Relaxed structures: Pm-3m NiAl(110) on Pmn21 Cu3PSe4(010)

8 cells of NiAl(110) on 2 of Cu3PSe4(010), with [1-1-1] along [101]; the film is strained by +4.9% and +0.3% in the plane and −1.7% along its normal. The learned potential PET-MAD placed the film on the substrate, for up to three pairs of terminations. DFT then relaxed up to 6 Å on each side of the interface, with the rest of the substrate held and the rest of the film rigid, and the same atoms of each slab alone.

The interface (48 Al, 48 Cu, 48 Ni, 16 P and 64 Se atoms), relaxed in r2SCAN+rVV10:
224
Lattice="6.3565 7.6379 0 -6.3565 7.6379 0 0 0 50.4" pbc="T T F"
Se -0.661 2.011 6.903
Se -0.67 5.642 6.911
Se -0.661 9.649 6.903
Se -0.67 13.28 6.911
Se 2.315 3.816 7.803
Cu -2.774 5.785 7.832
Cu 3.582 5.785 7.832
Cu -2.763 9.484 7.832
Cu 3.594 9.484 7.832
Se 2.315 11.454 7.803
P 0.046 3.826 8.039
P 0.046 11.464 8.039
Cu -0.239 7.645 8.196
Cu 6.117 7.645 8.196
Se -4.058 7.637 8.397
Se 2.298 7.637 8.397
Cu -3.155 3.819 10.056
Cu -3.155 11.457 10.056
Se -0.749 3.821 10.176
Se -0.749 11.459 10.176
P -3.164 7.638 10.455
Se -0.895 7.637 10.49
P 3.193 7.638 10.455
Se 5.462 7.637 10.49
Cu 0.087 1.963 11.385
Cu 0.087 5.675 11.389
Cu 0.087 9.601 11.385
Cu 0.087 13.313 11.389
Se -3.9 5.781 11.477
Se 2.456 5.781 11.477
Se -3.9 9.495 11.477
Se 2.456 9.495 11.477
Se -0.722 1.962 13.636
Se -0.722 5.676 13.636
Se -0.722 9.6 13.636
Se -0.722 13.314 13.636
Cu -3.087 5.764 13.735
Cu 3.27 5.764 13.735
Cu -3.087 9.512 13.735
Cu 3.27 9.512 13.735
P 0.021 3.819 14.726
Se 2.288 3.819 14.681
P 0.021 11.457 14.726
Se 2.288 11.457 14.681
Cu -6.355 7.638 14.86
Se -3.957 7.638 14.918
Cu 0.001 7.638 14.86
Se 2.4 7.638 14.918
Se -0.778 3.819 16.834
Se -0.778 11.457 16.834
Cu -3.177 3.819 16.892
Cu -3.177 11.457 16.892
P -3.157 7.638 17.026
P 3.2 7.638 17.026
Se -0.891 7.638 17.072
Se 5.466 7.638 17.072
Cu 0.092 1.945 18.017
Cu 0.091 5.693 18.017
Cu 0.091 9.583 18.017
Cu 0.092 13.331 18.017
Se -3.9 5.781 18.116
Se 2.456 5.781 18.116
Se -3.9 9.495 18.116
Se 2.456 9.495 18.116
Se -0.722 1.962 20.275
Se -0.722 5.676 20.275
Se -0.722 9.6 20.275
Se -0.722 13.314 20.275
Cu -3.087 5.764 20.374
Cu 3.27 5.764 20.374
Cu -3.087 9.512 20.374
Cu 3.27 9.512 20.374
Se 2.288 3.819 21.32
Se 2.288 11.457 21.32
P 0.021 3.819 21.365
P 0.021 11.457 21.365
Cu -6.355 7.638 21.499
Cu 0.001 7.638 21.499
Se -3.957 7.638 21.557
Se 2.4 7.638 21.557
Cu -3.177 3.819 23.531
Se -0.778 3.819 23.473
Cu -3.177 11.457 23.531
Se -0.778 11.457 23.473
P -3.157 7.638 23.665
Se -0.891 7.638 23.711
P 3.2 7.638 23.665
Se 5.466 7.638 23.711
Cu 0.092 1.945 24.656
Cu 0.091 5.693 24.656
Cu 0.091 9.583 24.656
Cu 0.092 13.331 24.656
Se -3.9 5.781 24.756
Se 2.456 5.781 24.756
Se -3.9 9.495 24.756
Se 2.456 9.495 24.756
Se -0.704 2.068 26.88
Se -0.66 5.618 26.908
Se -0.697 9.683 26.929
Se -0.65 13.315 26.933
Cu -3.01 5.517 26.981
Cu 3.357 5.522 26.956
Cu -3.063 9.511 26.997
Cu 3.292 9.548 27.02
Se 2.477 7.501 27.946
Cu 0.115 7.649 27.94
Cu -6.214 7.73 27.939
Se -3.858 7.501 28.007
Se 2.277 3.745 28.058
P 0.037 11.505 28.146
P -0.04 3.828 28.225
Se 2.363 11.4 28.231
P -3.174 8.128 30.044
P 3.138 8.06 30
Se -0.885 7.842 30.103
Se 5.43 7.847 30.071
Cu 3.2 4.203 30.165
Se -0.803 11.796 30.36
Cu -3.335 4.2 30.47
Se 2.377 6.224 31.388
Se -3.899 6.337 31.448
Se -1.126 4.062 31.468
Cu -0.518 9.701 31.559
Cu -0.115 6.297 31.684
Se 1.919 10.049 31.774
Cu -0.387 13.917 31.775
Cu -1.047 1.689 31.868
Se -4.027 10.288 31.939
Al 3.939 5.954 33.501
Ni -2.535 6.072 33.537
Al -0.874 7.934 33.515
Ni 1.508 6.848 33.602
Al -4.956 6.95 33.62
Al 3.185 8.857 33.581
Al -1.691 10.776 33.574
Al 2.277 11.739 33.645
Al 0.66 2.127 33.666
Ni -1.641 3.183 33.703
Al -0.058 4.983 33.701
Ni -3.213 8.871 33.713
Ni 0.618 9.873 33.733
Ni 2.326 4.063 33.833
Ni 5.474 7.819 33.754
Ni -0.135 12.664 33.804
Ni -0.51 6.509 35.53
Ni 3.486 7.398 35.529
Al -1.295 1.702 35.617
Ni 0.327 3.58 35.623
Al -2.096 4.598 35.577
Ni -4.497 5.52 35.577
Al 1.891 5.546 35.626
Al -2.875 7.403 35.572
Ni -5.265 8.348 35.601
Al 1.133 8.357 35.55
Ni -1.251 9.301 35.561
Ni 2.718 10.282 35.551
Ni -2.105 12.183 35.603
Al -3.647 10.23 35.665
Al 0.303 11.226 35.667
Al -0.514 14.087 35.673
Al 0.707 2.154 37.59
Ni -1.677 3.139 37.578
Ni 2.271 4.087 37.569
Al -0.104 5.054 37.565
Ni -2.494 5.985 37.568
Al 3.863 5.994 37.58
Al -4.863 6.925 37.583
Ni 1.498 6.962 37.574
Al -0.886 7.885 37.562
Ni 5.462 7.904 37.588
Ni -3.259 8.806 37.591
Al 3.088 8.846 37.556
Ni 0.716 9.771 37.582
Al -1.686 10.735 37.578
Al 2.292 11.707 37.566
Ni -0.126 12.655 37.6
Al -1.287 1.685 39.55
Al -2.082 4.549 39.55
Al 1.891 5.504 39.55
Al -2.876 7.413 39.55
Al 1.097 8.368 39.55
Al -3.671 10.277 39.55
Al 0.302 11.232 39.55
Al -0.492 14.096 39.55
Ni 0.3 3.594 39.56
Ni -4.468 5.504 39.56
Ni -0.495 6.459 39.56
Ni 3.478 7.413 39.56
Ni -5.262 8.368 39.56
Ni -1.289 9.323 39.56
Ni 2.683 10.278 39.56
Ni -2.084 12.187 39.56
Al 0.7 2.164 41.541
Ni -1.681 3.118 41.493
Ni 2.292 4.072 41.493
Al -0.094 5.028 41.541
Ni -2.475 5.982 41.493
Al 3.878 5.983 41.541
Al -4.862 6.938 41.541
Ni 1.498 6.937 41.493
Al -0.889 7.893 41.541
Ni 5.471 7.891 41.493
Ni -3.27 8.846 41.493
Al 3.084 8.847 41.541
Ni 0.703 9.801 41.493
Al -1.683 10.757 41.541
Al 2.289 11.711 41.541
Ni -0.092 12.665 41.493
Ni 0.306 3.596 43.415
Ni -4.462 5.506 43.415
Ni -0.489 6.46 43.415
Ni 3.484 7.415 43.415
Ni -5.256 8.37 43.415
Ni -1.283 9.325 43.415
Ni 2.689 10.279 43.415
Ni -2.078 12.189 43.415
Al -1.285 1.687 43.549
Al -2.079 4.551 43.549
Al 1.893 5.506 43.549
Al -2.874 7.415 43.549
Al 1.099 8.37 43.549
Al -3.669 10.279 43.549
Al 0.304 11.234 43.549
Al -0.49 14.098 43.549

The strained slab of Pm-3m NiAl(110) alone (48 Al and 48 Ni atoms), relaxed in r2SCAN+rVV10:
96
Lattice="6.3565 7.6379 0 -6.3565 7.6379 0 0 0 23.04" pbc="T T F"
Al 0.702 2.161 6.525
Al -0.093 5.025 6.525
Al 3.88 5.979 6.526
Al -4.861 6.934 6.525
Al -0.887 7.889 6.525
Al 3.085 8.844 6.525
Al -1.682 10.753 6.525
Al 2.291 11.708 6.525
Ni -1.682 3.115 6.688
Ni 2.291 4.07 6.689
Ni -2.476 5.979 6.688
Ni 1.497 6.934 6.689
Ni 5.469 7.889 6.689
Ni -3.271 8.843 6.689
Ni 0.701 9.799 6.688
Ni -0.092 12.662 6.689
Al -1.284 1.683 8.555
Ni 0.305 3.592 8.581
Al -2.079 4.547 8.555
Ni -4.463 5.502 8.58
Al 1.894 5.502 8.555
Ni -0.49 6.456 8.58
Al -2.874 7.411 8.555
Ni 3.482 7.412 8.58
Ni -5.258 8.366 8.58
Al 1.099 8.366 8.555
Ni -1.285 9.321 8.58
Al -3.668 10.275 8.555
Ni 2.688 10.275 8.581
Al 0.305 11.23 8.555
Ni -2.079 12.185 8.58
Al -0.49 14.095 8.555
Al 0.703 2.16 10.539
Ni -1.681 3.115 10.53
Ni 2.292 4.069 10.53
Al -0.092 5.025 10.539
Ni -2.476 5.979 10.53
Al 3.881 5.979 10.539
Al -4.859 6.934 10.539
Ni 1.497 6.934 10.53
Al -0.886 7.889 10.539
Ni 5.47 7.889 10.53
Ni -3.269 8.843 10.53
Al 3.087 8.844 10.54
Ni 0.703 9.798 10.531
Al -1.681 10.753 10.539
Al 2.292 11.708 10.539
Ni -0.092 12.662 10.53
Al -1.281 1.683 12.504
Ni 0.306 3.592 12.515
Al -2.076 4.547 12.504
Ni -4.462 5.502 12.515
Al 1.897 5.501 12.504
Ni -0.489 6.457 12.515
Al -2.871 7.411 12.504
Ni 3.484 7.411 12.515
Ni -5.256 8.366 12.515
Al 1.102 8.366 12.504
Ni -1.284 9.321 12.515
Al -3.665 10.275 12.504
Ni 2.689 10.275 12.515
Al 0.308 11.23 12.504
Ni -2.078 12.185 12.515
Al -0.487 14.094 12.504
Ni -1.675 3.116 14.447
Ni 2.298 4.07 14.447
Ni -2.47 5.98 14.447
Ni 1.503 6.935 14.447
Ni 5.476 7.889 14.447
Ni -3.264 8.844 14.447
Ni 0.709 9.799 14.447
Ni -0.086 12.663 14.447
Al 0.706 2.162 14.496
Al -0.089 5.026 14.496
Al 3.884 5.981 14.496
Al -4.856 6.936 14.496
Al -0.883 7.89 14.496
Al 3.09 8.845 14.496
Al -1.678 10.755 14.496
Al 2.295 11.709 14.496
Ni 0.311 3.594 16.369
Ni -4.456 5.504 16.369
Ni -0.483 6.458 16.369
Ni 3.49 7.413 16.369
Ni -5.251 8.368 16.369
Ni -1.278 9.323 16.369
Ni 2.695 10.277 16.369
Ni -2.072 12.187 16.369
Al -1.279 1.685 16.503
Al -2.074 4.549 16.503
Al 1.899 5.504 16.503
Al -2.869 7.413 16.503
Al 1.104 8.368 16.503
Al -3.663 10.277 16.503
Al 0.31 11.232 16.503
Al -0.485 14.096 16.503
